Relaxed structures from a DFT study of these cases:
- (2,4-dimethylpentadienyl)(ethylcyclopentadienyl)ruthenium adsorbed on a full inhibitor layer of butylphosphonic acid (bound by BuPO3H2 + OH* → PC4H10O3* + H2O; 3.4 per nm²) on amorphous SiO2 with 4.1 OH per nm²
- the reaction [C4H9O3P]H* + Ru(EtCp)(dmpd) → [C4H9O3P]Ru(EtCp)* + Hdmpd (Ru(EtCp)(dmpd) = (2,4-dimethylpentadienyl)(ethylcyclopentadienyl)ruthenium) at a full inhibitor layer of butylphosphonic acid (bound by BuPO3H2 + OH* → PC4H10O3* + H2O; 3.4 per nm²) on amorphous SiO2 with 4.1 OH per nm²
- the reaction O-H* + Ru(EtCp)(dmpd) → O-Ru(EtCp)* + Hdmpd (Ru(EtCp)(dmpd) = (2,4-dimethylpentadienyl)(ethylcyclopentadienyl)ruthenium) at a full inhibitor layer of butylphosphonic acid (bound by BuPO3H2 + OH* → PC4H10O3* + H2O; 3.4 per nm²) on amorphous SiO2 with 4.1 OH per nm²
- (2,4-dimethylpentadienyl)(ethylcyclopentadienyl)ruthenium adsorbed on a full inhibitor layer of butylphosphonic acid (bound by BuPO3H2 + OH* → PC4H10O3* + H2O; 3.4 per nm²), less one molecule per cell, on amorphous SiO2 with 4.1 OH per nm²
- the reaction [C4H9O3P]H* + Ru(EtCp)(dmpd) → [C4H9O3P]Ru(EtCp)* + Hdmpd (Ru(EtCp)(dmpd) = (2,4-dimethylpentadienyl)(ethylcyclopentadienyl)ruthenium) at a full inhibitor layer of butylphosphonic acid (bound by BuPO3H2 + OH* → PC4H10O3* + H2O; 3.4 per nm²), less one molecule per cell, on amorphous SiO2 with 4.1 OH per nm²
- the reaction O-H* + Ru(EtCp)(dmpd) → O-Ru(EtCp)* + Hdmpd (Ru(EtCp)(dmpd) = (2,4-dimethylpentadienyl)(ethylcyclopentadienyl)ruthenium) at a full inhibitor layer of butylphosphonic acid (bound by BuPO3H2 + OH* → PC4H10O3* + H2O; 3.4 per nm²), less one molecule per cell, on amorphous SiO2 with 4.1 OH per nm²

They can include metastable forms and reference structures, such as a clean host or a free molecule. Learned potentials proposed many of the starting structures, and made any amorphous part.

A slab (C20H57O70P5Si29), relaxed in r2SCAN+rVV10 with the first 34 atoms held:
181
Lattice="12.0481 0 0 -0.1842 12.0409 0 0 0 30" pbc="T T F"
H 6.495 8.504 6
H 1.397 2.37 6.221
H 5.891 4.253 6.189
H 11.44 11.547 6.236
O 0.269 11.591 6.618
O 0.771 2.226 6.933
O 8.161 3.645 7.092
H 10.633 4.226 7.212
Si 6.606 3.958 7.436
Si 6.571 8.685 7.449
Si 0.771 0.764 7.654
O 7.192 10.182 7.744
H 2.94 4.14 7.884
Si 9.444 3.98 8.027
O 5.941 2.668 8.148
O 7.549 7.546 8.092
O 5.076 8.57 8.086
O 2.237 0.405 8.21
O 6.488 5.182 8.481
O 9.145 0.083 8.704
O 11.695 0.874 8.784
O 9.067 5.368 8.81
O 3.884 10.753 8.875
O 9.703 2.679 8.951
Si 7.654 6.183 8.968
Si 7.948 10.878 9.001
Si 3.326 0.06 9.346
Si 10.2 1.178 9.301
Si 4.285 9.267 9.312
O 8.806 9.659 9.647
O 2.968 8.441 9.835
O 6.863 11.426 10.101
O 5.329 9.28 10.562
O 2.308 11.819 10.685
Si 3.002 4.3 9.332
O 3.003 5.894 9.489
O 4.469 1.164 9.66
Si 5.355 2.52 9.661
O 4.368 3.745 9.984
O 1.787 3.606 10.152
O 7.308 6.472 10.508
Si 2.858 7.032 10.593
O 6.526 2.648 10.78
O 10.317 1.087 10.901
Si 9.197 9.484 11.218
O 1.416 6.824 11.314
O 11.721 3.256 11.545
O 10.673 10.035 11.494
O 4.139 7.045 11.606
Si 1.286 3.311 11.667
O 9.033 7.966 11.739
Si 7.102 11.487 11.717
O 9.029 3.181 11.752
Si 10.432 2.357 11.914
Si 7.688 7.078 11.944
Si 4.997 8.408 11.929
Si 7.585 2.467 11.991
Si 1.995 0.304 12.126
O 7.893 0.884 12.065
O 8.186 10.373 12.1
O 1.982 1.937 12.21
O 0.292 11.88 12.309
O 6.454 7.989 12.491
O 1.659 4.581 12.644
Si 1.131 6.114 12.745
Si 11.421 10.656 12.781
O 5.881 11.254 12.765
O 3.988 9.253 12.875
O 7.991 5.877 12.972
O 11.641 6.152 13.293
O 0.318 9.423 13.258
O 2.694 11.591 13.265
O 10.695 1.815 13.393
O 7.07 2.861 13.475
O 1.881 7.145 13.788
O 10.408 11.267 13.907
Si 3.34 10.27 13.957
H 4.059 6.719 14.294
Si 1.101 8.502 14.327
Si 5.879 11.383 14.404
Si 10.229 0.724 14.482
Si 8.41 5.641 14.509
O 4.955 6.928 14.603
O 6.119 0.877 14.826
O 8.681 1.048 14.782
Si 7.334 1.951 14.81
O 9.075 4.21 14.775
Si 11.194 6.542 14.817
O 9.582 6.767 14.879
O 2.276 9.453 14.895
O 7.095 10.511 15.031
O 4.503 10.756 14.951
O 4.964 4.478 15.283
O -0.084 7.917 15.281
O 7.091 5.949 15.433
P 5.528 5.813 15.582
H 8.798 8.202 15.607
H 9.384 4.111 15.727
O 11.123 1.059 15.787
O 11.689 5.378 15.829
H 1.048 11.46 16.028
O 8.038 8.501 16.138
O 7.234 2.794 16.192
P 7.81 10.038 16.361
H 4.891 3.454 16.508
H 3.223 7.118 16.611
O 9.066 10.796 16.583
H 11.779 10.481 16.678
C 0.447 11.273 16.924
P 11.706 0.707 17.21
C 5.16 6.393 17.231
H 3.262 11.385 17.234
O 4.996 2.863 17.312
O 9.905 4.329 17.253
P 11.216 5.029 17.333
H 3.184 5.534 17.381
C 3.644 6.526 17.432
H 5.673 7.35 17.372
H 5.751 9.511 17.398
P 6.477 2.394 17.552
C 6.664 10.024 17.719
H 9.679 11.781 17.669
O 0.462 1.821 17.759
H 0.021 7.177 17.755
H 10.311 7.17 17.801
O 6.599 0.973 17.91
H 0.357 3.224 17.865
H 5.587 5.681 17.941
H 6.405 11.064 17.935
H 2.634 0.708 17.976
O 0.342 4.268 17.968
O 10.495 0.365 18.133
C 11.203 6.634 18.148
H 1.577 9.825 18.052
C 1.358 10.898 18.1
C 2.665 11.686 18.102
H 7.324 4.476 18.37
H 7.531 8.296 18.707
C 7.197 3.471 18.784
C 3.273 7.2 18.751
H 2.184 7.297 18.791
H 3.669 8.222 18.755
C 7.307 9.344 18.938
H 8.205 3.096 18.979
H 0.824 11.057 19.045
H 8.269 9.825 19.149
H 4.421 12.011 19.323
C 3.469 11.48 19.376
H 3.681 10.421 19.546
C 11.253 6.606 19.675
H 5.331 3.825 19.81
H 9.871 4.989 20.019
H 3.374 5.423 19.984
H 0.085 6.04 19.996
C 3.752 6.449 19.985
H 4.843 6.404 20.037
H 9.127 6.574 19.962
H 11.398 7.635 20.025
H 5.468 8.952 19.981
C 6.342 3.482 20.052
C 6.438 9.417 20.186
H 2.919 11.846 20.247
C 10.006 6.03 20.33
H 6.236 2.459 20.427
H 6.231 10.466 20.418
H 7.09 5.373 20.737
H 3.405 6.934 20.899
C 6.932 4.365 21.142
H 7.258 7.669 21.178
H 7.927 3.99 21.405
C 7.093 8.731 21.377
H 8.064 9.179 21.6
C 10.078 6.124 21.847
H 5.066 4.833 22.139
H 10.938 5.567 22.227
H 10.189 7.163 22.167
H 9.182 5.724 22.322
H 6.475 8.808 22.273
C 6.055 4.437 22.382
H 5.914 3.446 22.819
H 6.492 5.081 23.148

A slab (C34H77O70P5RuSi29), relaxed in r2SCAN+rVV10 with the first 34 atoms held:
216
Lattice="12.0481 0 0 -0.1842 12.0409 0 0 0 32.5" pbc="T T F"
H 6.495 8.504 6
H 1.397 2.37 6.221
H 5.891 4.253 6.189
H 11.44 11.547 6.236
O 0.269 11.591 6.618
O 0.771 2.226 6.933
O 8.161 3.645 7.092
H 10.633 4.226 7.212
Si 6.606 3.958 7.436
Si 6.571 8.685 7.449
Si 0.771 0.764 7.654
O 7.192 10.182 7.744
H 2.94 4.14 7.884
Si 9.444 3.98 8.027
O 5.941 2.668 8.148
O 7.549 7.546 8.092
O 5.076 8.57 8.086
O 2.237 0.405 8.21
O 6.488 5.182 8.481
O 9.145 0.083 8.704
O 11.695 0.874 8.784
O 9.067 5.368 8.81
O 3.884 10.753 8.875
O 9.703 2.679 8.951
Si 7.654 6.183 8.968
Si 7.948 10.878 9.001
Si 3.326 0.06 9.347
Si 10.2 1.178 9.301
Si 4.285 9.267 9.312
O 8.806 9.659 9.647
O 2.968 8.441 9.835
O 6.863 11.426 10.101
O 5.329 9.28 10.562
O 2.308 11.819 10.685
Si 2.992 4.299 9.329
O 3.009 5.895 9.452
O 4.474 1.161 9.662
Si 5.35 2.522 9.659
O 4.356 3.74 9.99
O 1.771 3.618 10.152
O 7.309 6.47 10.513
Si 2.856 7.021 10.567
O 6.52 2.665 10.786
O 10.301 1.082 10.906
Si 9.188 9.489 11.221
O 1.409 6.802 11.266
O 10.655 10.066 11.486
O 11.717 3.223 11.567
O 4.142 7.025 11.566
Si 1.28 3.312 11.671
O 9.015 7.974 11.749
Si 7.086 11.477 11.715
O 9.027 3.158 11.802
Si 4.99 8.38 11.909
Si 10.433 2.324 11.954
Si 7.576 2.457 11.995
Si 7.689 7.058 11.959
Si 2.003 0.315 12.123
O 7.864 0.878 12.076
O 8.167 10.367 12.104
O 2.006 1.948 12.204
O 0.296 11.904 12.309
O 6.423 7.931 12.528
O 1.642 4.585 12.641
Si 1.117 6.123 12.712
O 3.985 9.236 12.848
Si 11.421 10.675 12.77
O 5.86 11.246 12.753
O 8.051 5.853 12.965
O 11.614 6.188 13.223
O 0.328 9.439 13.201
O 2.719 11.605 13.252
O 10.701 1.779 13.433
O 7.002 2.853 13.478
H 5.572 4.434 13.525
O 1.853 7.163 13.738
O 5.271 5.329 13.756
Si 3.344 10.263 13.924
O 10.427 11.262 13.92
Si 1.089 8.512 14.278
Si 5.89 11.342 14.395
Si 10.216 0.693 14.536
Si 8.464 5.595 14.507
H 4.299 7.54 14.628
O 6.099 0.837 14.84
O 8.653 1.031 14.75
Si 7.309 1.913 14.811
O 9.141 4.165 14.76
Si 11.213 6.557 14.768
O 2.267 9.459 14.843
O 9.599 6.74 14.892
O 4.516 10.7 14.934
O 7.127 10.491 14.989
O -0.103 7.95 15.234
P 5.539 5.665 15.282
O 7.118 5.825 15.415
C 4.804 7.274 15.557
H 8.81 8.122 15.634
H 1.24 11.618 15.627
H 9.492 4.086 15.702
O 11.778 5.384 15.716
H 5.604 7.999 15.722
O 10.986 1.028 15.908
O 8.022 8.464 16.094
O 7.185 2.792 16.16
O 4.983 4.658 16.2
P 7.906 10.023 16.304
H -0.001 10.612 16.4
H 3.036 6.486 16.513
O 9.186 10.729 16.476
C 0.742 11.398 16.575
C 3.783 7.263 16.706
H 3.259 8.223 16.681
H 4.761 3.284 16.916
H 3.537 11.906 16.869
P 0.008 0.808 17.047
O 0.981 1.982 16.961
O 10.064 4.36 17.233
P 11.42 4.998 17.246
H 0.733 3.01 17.305
H 5.793 9.705 17.334
O 5 2.454 17.414
H 2.079 9.959 17.444
P 6.558 2.402 17.585
C 6.761 10.091 17.668
C 1.747 10.983 17.652
O 0.544 4.197 17.756
H 0.372 7.047 17.785
H 10.668 7.222 17.771
C 2.965 11.883 17.801
H 6.631 11.15 17.912
H 2.84 0.873 17.978
H 6.939 4.701 18.04
O 6.991 1.085 18.077
H 4.942 6.137 18.133
C 11.487 6.579 18.114
C 4.365 7.065 18.101
H 5.06 7.88 18.323
O 11.371 0.588 18.357
C 7.064 3.777 18.612
H 7.291 8.234 18.649
H 10.419 10.43 18.621
H 1.225 10.953 18.61
H 8.139 3.662 18.788
H 4.128 10.352 18.787
C 7.306 9.307 18.869
H 11.87 9.494 18.883
C 3.848 11.398 18.937
H 2.599 6.169 18.982
H 8.357 9.57 19.012
H 9.128 11.72 19.042
H 4.763 11.988 19.013
H 2.663 7.93 19.139
C 3.268 7.017 19.158
H 1.238 2.611 19.421
C 10.964 9.861 19.367
H 10.774 3.53 19.566
C 11.474 6.455 19.64
H 10.371 8.981 19.633
H 5.201 3.958 19.676
H 8.367 1.016 19.803
C 9.129 0.259 19.934
C 6.262 3.825 19.911
H 9.636 5.358 19.894
H 0.063 5.618 19.946
H 9.427 7.086 19.856
H 3.323 11.454 19.895
H -0.112 7.352 20.061
H 5.527 9.255 20.095
H 3.428 1.961 20.15
C 10.083 6.295 20.239
H 3.684 6.918 20.163
C 6.569 9.579 20.176
C 0.592 2.499 20.278
C 11.288 2.989 20.344
H 6.695 5.889 20.275
H 6.541 10.66 20.349
H 6.339 2.863 20.432
Ru 11.154 0.83 20.479
H 1.406 10.231 20.606
C 11.322 10.603 20.634
C 6.722 4.945 20.832
H 7.772 4.782 21.097
C 3.431 2.03 21.239
H 7.259 7.792 21.193
C 9.196 11.851 21.244
C 0.547 10.098 21.267
C 7.233 8.872 21.351
C 0.926 1.83 21.475
H 3.398 3.088 21.51
H 0.47 9.02 21.46
H 8.267 9.207 21.476
H 2.326 0.217 21.57
H 4.38 1.618 21.585
C 10.769 2.6 21.61
C 10.366 11.091 21.553
H 4.836 5.267 21.848
C 10.12 6.349 21.759
C 2.262 1.27 21.857
H 9.785 2.828 21.993
H 7.988 1.2 22.113
C 5.881 5.063 22.094
H 10.524 7.309 22.098
H 10.762 5.561 22.163
H 9.128 6.238 22.2
H 0.763 10.595 22.214
C 11.787 1.841 22.285
H 6.701 9.057 22.287
C 8.537 0.298 22.388
H 10.613 11.043 22.613
H 7.615 11.569 22.632
H 5.907 4.134 22.671
H 6.235 5.869 22.74
H 2.339 1.287 22.949
H 9.123 0.492 23.288
H 11.711 1.422 23.279

A slab (C27H65O70P5RuSi29), relaxed in r2SCAN+rVV10 with the first 34 atoms held:
197
Lattice="12.0481 0 0 -0.1842 12.0409 0 0 0 32.5" pbc="T T F"
H 6.495 8.504 6
H 1.397 2.37 6.221
H 5.891 4.253 6.189
H 11.44 11.547 6.236
O 0.269 11.591 6.618
O 0.771 2.226 6.933
O 8.161 3.645 7.092
H 10.633 4.226 7.212
Si 6.606 3.958 7.436
Si 6.571 8.685 7.449
Si 0.771 0.764 7.654
O 7.192 10.182 7.744
H 2.94 4.14 7.884
Si 9.444 3.98 8.027
O 5.941 2.668 8.148
O 7.549 7.546 8.092
O 5.076 8.57 8.086
O 2.237 0.405 8.21
O 6.488 5.182 8.481
O 9.145 0.083 8.704
O 11.695 0.874 8.784
O 9.067 5.368 8.81
O 3.884 10.753 8.875
O 9.703 2.679 8.951
Si 7.654 6.183 8.968
Si 7.948 10.878 9.001
Si 3.326 0.06 9.347
Si 10.2 1.178 9.301
Si 4.285 9.267 9.312
O 8.806 9.659 9.647
O 2.968 8.441 9.835
O 6.863 11.426 10.101
O 5.329 9.28 10.562
O 2.308 11.819 10.685
Si 3 4.301 9.332
O 3.003 5.896 9.476
O 4.473 1.163 9.66
Si 5.358 2.518 9.669
O 4.368 3.745 9.988
O 1.781 3.616 10.152
O 7.307 6.461 10.516
Si 2.843 7.029 10.584
O 6.502 2.637 10.835
O 10.304 1.086 10.902
Si 9.199 9.477 11.209
O 1.396 6.812 11.292
O 10.686 10.02 11.416
O 11.703 3.253 11.537
O 4.124 7.043 11.59
Si 1.267 3.319 11.664
O 9.021 7.964 11.739
Si 7.1 11.471 11.717
O 9.013 3.158 11.806
Si 10.43 2.338 11.936
Si 4.985 8.393 11.919
Si 7.578 2.433 12.038
Si 7.69 7.061 11.955
Si 2.004 0.319 12.121
O 7.898 0.859 12.097
O 8.177 10.351 12.092
O 1.978 1.95 12.203
O 0.311 11.867 12.28
O 6.422 7.929 12.526
O 1.631 4.586 12.645
Si 1.114 6.125 12.738
Si 11.428 10.639 12.707
O 5.868 11.265 12.756
O 3.99 9.26 12.862
O 8.089 5.871 12.972
O 0.299 9.395 13.195
O 11.62 6.162 13.297
O 2.732 11.632 13.251
O 10.726 1.791 13.401
O 7.049 2.801 13.549
H 5.608 4.391 13.489
O 5.353 5.312 13.671
O 1.857 7.167 13.76
O 10.375 11.243 13.773
Si 3.344 10.294 13.936
Si 1.089 8.521 14.289
Si 5.918 11.314 14.4
Si 10.302 0.652 14.48
Si 8.478 5.624 14.513
H 4.223 7.463 14.548
O 9.185 4.189 14.728
O 8.776 1.056 14.833
Si 11.213 6.565 14.829
O 2.241 9.503 14.845
O 6.214 0.776 14.935
Si 7.395 1.883 14.902
O 7.132 10.38 14.92
O 4.52 10.726 14.943
O 9.597 6.758 14.955
P 5.546 5.657 15.206
O -0.075 7.94 15.277
O 7.127 5.812 15.411
C 4.828 7.281 15.437
H 5.629 8.023 15.467
H 9.514 3.987 15.62
O 11.377 0.862 15.677
O 11.705 5.37 15.807
H 8.745 8.085 15.842
O 4.951 4.644 16.089
P 7.99 10.088 16.243
O 9.329 10.692 16.179
O 7.293 2.759 16.253
O 7.997 8.504 16.302
H 3.164 6.571 16.6
C 3.933 7.348 16.683
H 3.423 8.316 16.674
H 2.218 11.063 16.781
H 11.689 10.672 16.892
H 4.87 3.347 16.985
P 11.365 0.916 17.271
P 11.817 5.049 17.37
H 2.305 0.628 17.482
H 0.938 3.286 17.543
O 1.117 4.3 17.52
H 6.039 9.941 17.547
O 5.134 2.582 17.559
C 6.971 10.512 17.627
H 6.73 11.579 17.577
O 9.997 1.355 17.733
H 0.961 7.013 17.71
H 11.288 7.334 17.67
C 2.202 11.61 17.729
O 0.355 1.935 17.751
P 6.694 2.571 17.752
O 10.611 4.259 17.774
H 6.999 4.928 17.824
C 11.691 11.295 17.79
H 5.239 6.256 17.995
C 4.661 7.183 18.01
H 4.353 11.782 17.951
C -0.003 6.672 18.103
H 5.379 7.999 18.14
H 10.87 10.918 18.406
O 7.124 1.363 18.461
C 7.203 4.109 18.518
C 0.977 11.185 18.53
C 3.499 11.366 18.485
H 8.291 4.047 18.639
H 3.675 10.297 18.644
H 1.097 10.136 18.838
C 7.694 10.242 18.948
H 8.107 9.225 18.955
H 8.534 10.94 19.019
H 3.039 6.264 19.108
C 3.687 7.143 19.18
H 3.049 8.033 19.193
Ru 10.843 2.575 19.332
H 0.934 11.766 19.455
H 3.475 11.845 19.468
C -0.05 6.788 19.626
H 9.965 7.472 19.611
H 5.423 4.334 19.722
H 1.962 3.836 19.909
C 6.51 4.347 19.86
H 6.607 6.497 19.857
H 0.417 7.741 19.898
H 10.146 5.767 19.968
H 0.562 6.006 20.087
H 4.208 7.098 20.137
H 5.93 9.74 20.076
H 6.38 11.438 20.143
C 10.576 6.752 20.171
C 6.785 10.422 20.158
H 1.712 1.398 20.474
H 6.74 3.518 20.539
C 6.917 5.669 20.504
H 8.009 5.73 20.551
H 8.764 1.303 20.699
H 11.242 0.197 20.853
C 11.003 1.249 20.936
C 9.689 1.827 20.903
C 2.181 3.451 20.906
H 3.253 3.26 20.963
C 11.959 2.323 21.097
C 9.822 3.242 21.052
H 9.01 3.952 21.075
C 1.397 2.172 21.179
C 11.224 3.547 21.185
H 11.653 4.522 21.342
H 7.928 9.138 21.481
C 7.531 10.158 21.458
H 1.943 4.228 21.637
H 8.378 10.841 21.567
C 10.506 7.084 21.654
H 10.844 8.107 21.839
H 5.241 5.757 21.878
C 6.331 5.842 21.898
H 9.487 6.997 22.037
H 1.646 1.793 22.178
H 11.138 6.419 22.248
H 6.582 6.815 22.324
H 6.888 10.286 22.33
H 6.705 5.071 22.577

A slab (C30H68O68P4RuSi29), relaxed in r2SCAN+rVV10 with the first 34 atoms held:
200
Lattice="12.0481 0 0 -0.1842 12.0409 0 0 0 32.5" pbc="T T F"
H 6.495 8.504 6
H 1.397 2.37 6.221
H 5.891 4.253 6.189
H 11.44 11.547 6.236
O 0.269 11.591 6.618
O 0.771 2.226 6.933
O 8.161 3.645 7.092
H 10.633 4.226 7.212
Si 6.606 3.958 7.436
Si 6.571 8.685 7.449
Si 0.771 0.764 7.654
O 7.192 10.182 7.744
H 2.94 4.14 7.884
Si 9.444 3.98 8.027
O 5.941 2.668 8.148
O 7.549 7.546 8.092
O 5.076 8.57 8.086
O 2.237 0.405 8.21
O 6.488 5.182 8.481
O 9.145 0.083 8.704
O 11.695 0.874 8.784
O 9.067 5.368 8.81
O 3.884 10.753 8.875
O 9.703 2.679 8.951
Si 7.654 6.183 8.968
Si 7.948 10.878 9.001
Si 3.326 0.06 9.347
Si 10.2 1.178 9.301
Si 4.285 9.267 9.312
O 8.806 9.659 9.647
O 2.968 8.441 9.835
O 6.863 11.426 10.101
O 5.329 9.28 10.562
O 2.308 11.819 10.685
Si 2.989 4.308 9.327
O 2.988 5.902 9.463
O 4.469 1.168 9.662
Si 5.343 2.531 9.656
O 4.357 3.754 9.98
O 1.78 3.612 10.151
O 7.338 6.448 10.53
Si 2.852 7.027 10.584
O 6.511 2.69 10.782
O 10.336 1.107 10.902
Si 9.189 9.495 11.224
O 1.42 6.809 11.314
O 10.666 10.046 11.501
O 11.725 3.288 11.556
O 4.145 7.028 11.574
Si 1.293 3.326 11.674
Si 7.085 11.499 11.708
O 9.03 3.19 11.769
O 9.014 7.985 11.752
Si 10.445 2.378 11.912
Si 4.985 8.389 11.919
O 7.909 0.897 11.988
Si 7.587 2.467 11.963
Si 7.692 7.068 11.975
Si 2.015 0.305 12.129
O 8.178 10.392 12.113
O 1.976 1.938 12.203
O 0.32 11.852 12.33
O 6.422 7.942 12.516
O 1.69 4.58 12.653
O 5.857 11.326 12.744
Si 1.173 6.124 12.77
Si 11.463 10.612 12.783
O 4.003 9.241 12.88
O 8.037 5.929 13.059
O 0.331 9.366 13.241
O 2.754 11.604 13.237
O 11.698 6.17 13.342
O 10.738 1.807 13.384
O 7.044 2.799 13.476
O 1.94 7.168 13.774
O 10.474 11.224 13.945
H 5.78 4.234 13.999
Si 3.367 10.279 13.953
O 5.346 5.061 14.272
Si 1.151 8.496 14.335
Si 10.249 0.693 14.427
Si 5.927 11.301 14.405
O 9.315 4.202 14.536
O 8.654 0.845 14.574
Si 8.596 5.658 14.553
H 7.981 10.419 14.658
H 1.522 0.913 14.845
Si 7.377 1.821 14.767
H 3.036 2.906 14.755
O 6.154 0.793 14.91
Si 11.311 6.539 14.902
O 2.276 9.509 14.889
O 7.072 10.31 14.948
O 9.714 6.755 14.981
H 5.707 7.86 14.996
O 4.53 10.729 14.955
H 4.112 7.148 15.233
H 9.823 3.974 15.322
O 0.022 7.921 15.347
H 3.923 1.535 15.441
C 3.082 2.213 15.599
O 7.369 5.752 15.619
P 5.782 5.614 15.695
C 5.104 7.263 15.688
O 10.891 1.107 15.845
C 1.773 1.457 15.765
O 11.886 5.321 15.812
H 0.976 2.183 15.916
O 7.516 2.749 16.082
H 0.245 10.935 16.33
H 3.293 2.802 16.495
O 5.36 4.787 16.845
H 2.498 11.836 16.763
C 1.837 0.469 16.927
H 4.433 8.891 16.86
C 4.992 7.971 17.045
H 7.092 8.48 16.961
C 0.408 11.638 17.155
P 11.151 0.563 17.326
H 2.254 5.839 17.254
P -0.008 5.224 17.436
H 1.224 7.267 17.453
P 7.384 2.252 17.616
H 5.58 3.389 17.573
O 9.808 11.619 17.638
H 9.086 0.037 17.742
O 7.753 0.821 17.747
O 0.563 3.793 17.653
H 4.379 7.365 17.72
C 6.324 8.319 17.724
C 1.412 6.255 17.82
H 2.06 1.008 17.854
H -0.044 3.018 17.908
H 4.597 0.175 17.995
O 5.883 2.506 17.951
H 9.409 3.364 18.088
O 10.752 5.558 18.063
H 0.52 11.042 18.065
O 11.266 1.729 18.239
H 6.206 9.277 18.235
H 6.92 6.295 18.282
H 2.614 10.198 18.308
H 8.018 4.389 18.402
C 8.409 3.375 18.529
C 6.794 7.279 18.735
C 4.4 11.47 18.775
C 3.452 10.422 18.951
H 7.751 7.564 19.177
H 2.772 2.901 19.303
C 1.713 6.275 19.325
H 2.764 6.55 19.468
H 6.063 7.176 19.541
H 1.61 5.265 19.732
H 1.006 8.257 19.745
C 5.342 11.386 19.836
H 4.449 2.914 19.879
H 11.821 7.016 19.883
H 6.366 0.01 19.969
C 8.492 2.978 20.006
H 8.877 1.955 20.077
C 0.821 7.236 20.103
C 3.819 9.692 20.117
C 3.406 2.925 20.193
H 11.841 11.552 20.185
H 1.203 1.451 20.251
H 10.384 3.936 20.321
H 7.489 2.973 20.449
H 3.3 8.833 20.518
H 3.229 3.875 20.709
H 9.009 4.933 20.733
C 5.003 10.279 20.684
C 9.399 3.912 20.798
Ru 3.381 11.729 20.785
C 1.884 1.1 21.024
C 3.128 1.786 21.134
H 0.321 10.098 21.061
C 0.146 11.171 21.145
H 6.544 9.02 21.412
C 1.067 7.154 21.603
C 1.385 11.883 21.617
C 5.806 9.724 21.819
H 5.119 1.781 21.884
H 2.112 7.364 21.85
H 11.387 11.311 21.871
C 4.138 1.338 22.043
H 0.839 6.153 21.977
H 7.227 11.353 22.048
H 0.447 7.864 22.152
H 9.992 2.493 22.327
C 9.526 3.479 22.252
H 5.141 9.136 22.457
C 2.265 11.264 22.56
H 8.548 3.418 22.735
C 6.522 10.779 22.652
H 10.139 4.179 22.823
H 2.043 10.217 22.764
H 3.915 1.168 23.088
H 5.801 11.478 23.078
H 2.618 11.795 23.434
H 7.085 10.315 23.463
